Relaxed point defects in Ra4SrHf5O15 (R-3m)

Each is one defect in a periodic cell, named by the atoms that it adds and removes. Nearby atoms may have rearranged, and its site needn't be the most stable one. Unless it was free, the lattice is the bulk crystal's, which may come from another functional.

One interstitial Sr atom (Hf15O45Ra12Sr4, charge +2), loosely relaxed in r2SCAN:
76
Lattice="-8.9103 -5.1444 0 -8.9103 5.1444 0 -2.9701 -1.7148 -12.1097" pbc="T T T"
O -10.402 -4.272 -12.072
O -17.538 -1.701 -12.065
O -12.165 -1.698 -12.078
Sr -8.742 -1.688 -12.071
O -5.941 -1.698 -12.075
Sr -3.137 -1.68 -12.089
O -10.389 0.868 -12.071
O -7.471 -4.089 -12.007
O -13.32 1.057 -12.008
Sr -14.853 -0.632 -11.364
Hf -11.809 0.065 -10.851
Hf -8.987 -5.075 -10.843
Hf -5.943 -0.038 -10.839
O -14.855 -3.258 -9.887
O -10.423 -5.987 -9.718
Ra -11.919 -3.372 -9.686
O -8.952 -3.368 -9.676
O -10.369 -0.844 -9.723
O -7.429 -0.833 -9.661
O -4.453 -0.836 -9.668
O -11.836 1.77 -9.673
Ra -8.877 1.771 -9.662
O -16.353 -0.709 -9.551
O -13.35 -0.712 -9.558
Ra -5.94 -3.233 -9.493
Hf -2.938 -1.69 -8.453
Hf -14.854 -1.683 -8.37
Hf -8.944 -1.685 -8.447
O -13.386 -2.592 -7.266
O -10.411 -2.545 -7.252
O -11.874 -5.124 -7.246
Ra -8.915 -5.109 -7.206
O -16.32 -2.58 -7.245
O -7.427 -2.551 -7.228
O -4.454 -2.542 -7.225
O -14.84 0.004 -7.168
Ra -11.875 0.042 -7.234
O -8.93 0.023 -7.234
Ra -5.946 0.019 -7.19
O -10.385 2.615 -7.229
Hf -11.879 -3.412 -6.061
Hf -5.947 -3.406 -5.98
Hf -8.911 1.736 -6.022
O -11.892 -1.683 -4.87
O -10.4 -4.271 -4.808
O -7.41 -4.278 -4.782
Ra -14.848 -1.716 -4.794
Ra -8.913 -1.722 -4.823
O -5.953 -1.698 -4.79
Ra -2.965 -1.696 -4.849
O -13.351 0.919 -4.772
O -10.405 0.906 -4.786
O -7.44 0.853 -4.804
O -4.461 0.864 -4.812
O -8.888 3.44 -4.797
Hf -11.881 0.007 -3.675
Hf -17.794 0.01 -3.593
Hf -5.974 0.012 -3.585
Ra -11.881 -3.576 -2.541
O -13.382 -0.964 -2.481
O -10.378 -0.964 -2.487
O -8.872 -3.461 -2.354
O -4.458 -0.842 -2.368
O -1.487 -0.841 -2.37
Ra -8.944 1.707 -2.359
O -5.983 1.691 -2.358
O -16.37 -0.833 -2.309
O -7.394 -0.834 -2.307
Ra -14.812 1.695 -2.343
O -11.875 1.572 -2.146
Hf -14.923 -1.737 -1.187
Hf -8.842 -1.746 -1.194
Hf -2.973 -1.643 -1.197
Sr -11.88 -1.044 -0.677
O -10.356 -2.732 -0.026
O -4.5 2.415 -0.026

One interstitial Sr atom (Hf15O45Ra12Sr4, charge +1, atomic moments summing to 0.7 μB), loosely relaxed in r2SCAN:
76
Lattice="-8.9103 -5.1444 0 -8.9103 5.1444 0 -2.9701 -1.7148 -12.1097" pbc="T T T"
O -10.4 -4.273 -12.071
O -17.558 -1.697 -12.071
O -12.147 -1.697 -12.073
Sr -8.761 -1.694 -12.07
O -5.942 -1.695 -12.071
Sr -3.123 -1.689 -12.085
O -10.394 0.87 -12.072
O -7.483 -4.078 -12.016
O -13.309 1.066 -12.016
Sr -14.855 -0.611 -11.374
Hf -11.819 0.065 -10.855
Hf -8.974 -5.076 -10.848
Hf -5.941 -0.033 -10.847
O -14.853 -3.268 -9.865
O -10.426 -5.989 -9.715
Ra -11.913 -3.377 -9.688
O -8.95 -3.368 -9.676
O -10.366 -0.844 -9.715
O -7.431 -0.84 -9.656
O -4.45 -0.843 -9.661
O -11.839 1.772 -9.669
Ra -8.879 1.77 -9.68
O -13.35 -0.723 -9.554
Ra -5.942 -3.236 -9.487
O -16.354 -0.722 -9.548
Hf -8.942 -1.682 -8.457
Hf -2.938 -1.683 -8.462
Hf -14.854 -1.677 -8.384
O -13.384 -2.595 -7.26
O -10.41 -2.548 -7.251
O -11.871 -5.125 -7.244
Ra -8.909 -5.111 -7.221
O -16.324 -2.586 -7.243
O -7.426 -2.552 -7.225
O -4.454 -2.545 -7.222
O -14.84 0.006 -7.163
Ra -11.883 0.037 -7.244
O -8.932 0.025 -7.237
Ra -5.944 0.02 -7.182
O -10.383 2.609 -7.23
Hf -11.879 -3.412 -6.06
Hf -5.945 -3.407 -5.977
Hf -8.911 1.733 -6.018
O -11.891 -1.681 -4.87
O -10.395 -4.269 -4.812
O -7.412 -4.273 -4.784
Ra -14.853 -1.717 -4.795
Ra -8.908 -1.709 -4.823
O -5.951 -1.696 -4.791
Ra -2.973 -1.696 -4.849
O -13.349 0.917 -4.777
O -10.412 0.909 -4.795
O -7.441 0.859 -4.803
O -4.458 0.869 -4.813
O -8.892 3.444 -4.801
Hf -17.791 0.004 -3.579
Hf -11.879 0.003 -3.65
Hf -5.974 0.007 -3.576
Ra -11.882 -3.584 -2.545
O -13.384 -0.955 -2.482
O -10.376 -0.957 -2.489
O -8.872 -3.456 -2.358
O -4.461 -0.831 -2.374
O -1.483 -0.833 -2.379
Ra -8.948 1.704 -2.359
O -5.981 1.694 -2.362
O -16.367 -0.834 -2.317
O -7.396 -0.831 -2.318
Ra -14.816 1.707 -2.346
O -11.879 1.589 -2.164
Hf -14.914 -1.741 -1.178
Hf -8.848 -1.744 -1.185
Hf -2.972 -1.642 -1.186
Sr -11.878 -1.066 -0.662
O -10.339 -2.744 -0.017
O -4.513 2.401 -0.016
